Relaxed structures: F-43m ScPtSb(100) on Fm-3m NaI(100)

2 cells of ScPtSb(100) on 2 of NaI(100), with [001] along [001]; the film is strained by +0.7% and +0.7% in the plane and −0.6% along its normal. The learned potential PET-MAD placed the film on the substrate, for up to three pairs of terminations. DFT then relaxed up to 6 Å on each side of the interface, with the rest of the substrate held and the rest of the film rigid, and the same atoms of each slab alone.

The interface (12 I, 12 Na, 14 Pt, 14 Sb and 14 Sc atoms), relaxed in r2SCAN+rVV10:
66
Lattice="4.512 4.512 0 -4.512 4.512 0 0 0 53.76" pbc="T T F"
I -4.506 4.511 7.329
I 0.006 4.511 7.329
Na -2.249 2.256 7.502
Na -2.249 6.768 7.502
Na -4.5 4.517 10.539
Na 0.012 4.517 10.539
I -2.253 2.257 10.604
I -2.253 6.769 10.604
I 0 0 13.761
Na -2.256 2.256 13.761
Na 2.256 2.256 13.761
I 0 4.512 13.761
Na 0 0 16.952
I -2.256 2.256 16.952
I 2.256 2.256 16.952
Na 0 4.512 16.952
Na 2.239 2.26 20.123
I -0.017 4.52 20.137
I 4.495 4.512 20.137
Na 2.24 6.772 20.124
I -2.239 2.264 23.323
I 2.171 2.264 23.321
Na -0.034 4.496 23.319
Na 4.478 4.545 23.318
Pt -0.038 6.779 25.356
Sb -0.037 0.139 26.516
Sb -0.038 4.396 26.517
Sc -2.233 2.267 26.56
Sc 2.159 2.267 26.56
Pt -2.294 4.523 28.137
Pt 2.218 4.523 28.137
Sb 2.218 2.267 29.689
Sc -0.038 4.529 29.675
Sc 4.474 4.516 29.675
Sb 2.219 6.779 29.689
Pt -0.037 2.267 31.251
Pt -0.037 6.779 31.251
Sc 2.22 2.267 32.827
Sb -0.035 4.522 32.826
Sb 4.477 4.522 32.826
Sc 2.22 6.779 32.827
Pt -2.293 4.523 34.402
Pt 2.219 4.523 34.402
Sb 2.221 2.266 35.977
Sc -0.036 4.523 35.979
Sc 4.476 4.523 35.979
Sb 2.221 6.778 35.977
Pt -0.037 2.267 37.553
Pt -0.037 6.779 37.553
Sc 2.22 2.267 39.13
Sb -0.035 4.522 39.128
Sb 4.477 4.522 39.128
Sc 2.22 6.779 39.13
Pt -2.293 4.523 40.704
Pt 2.219 4.523 40.704
Sb 2.224 2.264 42.257
Sc -0.031 4.526 42.282
Sc 4.474 4.525 42.283
Sb 2.224 6.783 42.257
Pt -0.036 2.271 43.828
Pt -0.035 6.782 43.828
Sc 2.226 2.307 45.334
Sc 2.226 6.746 45.336
Sb 0.145 4.527 45.522
Sb 4.31 4.528 45.525
Pt -2.287 4.529 46.487

The strained slab of F-43m ScPtSb(100) alone (14 Pt, 14 Sb and 14 Sc atoms), relaxed in r2SCAN+rVV10:
42
Lattice="4.512 4.512 0 -4.512 4.512 0 0 0 34.56" pbc="T T F"
Pt -0.046 6.776 6.773
Sb -0.046 0.173 7.739
Sb -0.046 4.355 7.74
Sc -2.252 2.264 7.915
Sc 2.16 2.264 7.915
Pt -2.302 4.52 9.456
Pt 2.21 4.52 9.456
Sb 2.211 2.264 11.002
Sc -0.046 4.524 10.961
Sc 4.466 4.516 10.961
Sb 2.21 6.776 11.002
Pt -0.047 2.264 12.554
Pt -0.047 6.776 12.554
Sc 2.211 2.264 14.13
Sb -0.044 4.52 14.129
Sb 4.468 4.52 14.129
Sc 2.211 6.776 14.13
Pt -2.303 4.52 15.705
Pt 2.209 4.52 15.705
Sb 2.212 2.264 17.28
Sc -0.045 4.52 17.282
Sc 4.467 4.52 17.282
Sb 2.212 6.776 17.28
Pt -0.047 2.264 18.856
Pt -0.047 6.776 18.856
Sc 2.211 2.264 20.433
Sb -0.044 4.52 20.431
Sb 4.468 4.52 20.431
Sc 2.211 6.776 20.433
Pt -2.303 4.52 22.007
Pt 2.209 4.52 22.007
Sb 2.215 2.262 23.56
Sc -0.04 4.523 23.585
Sc 4.465 4.522 23.586
Sb 2.215 6.78 23.56
Pt -0.046 2.268 25.131
Pt -0.044 6.779 25.131
Sc 2.217 2.305 26.637
Sc 2.216 6.743 26.639
Sb 0.136 4.524 26.825
Sb 4.3 4.526 26.828
Pt -2.296 4.526 27.79
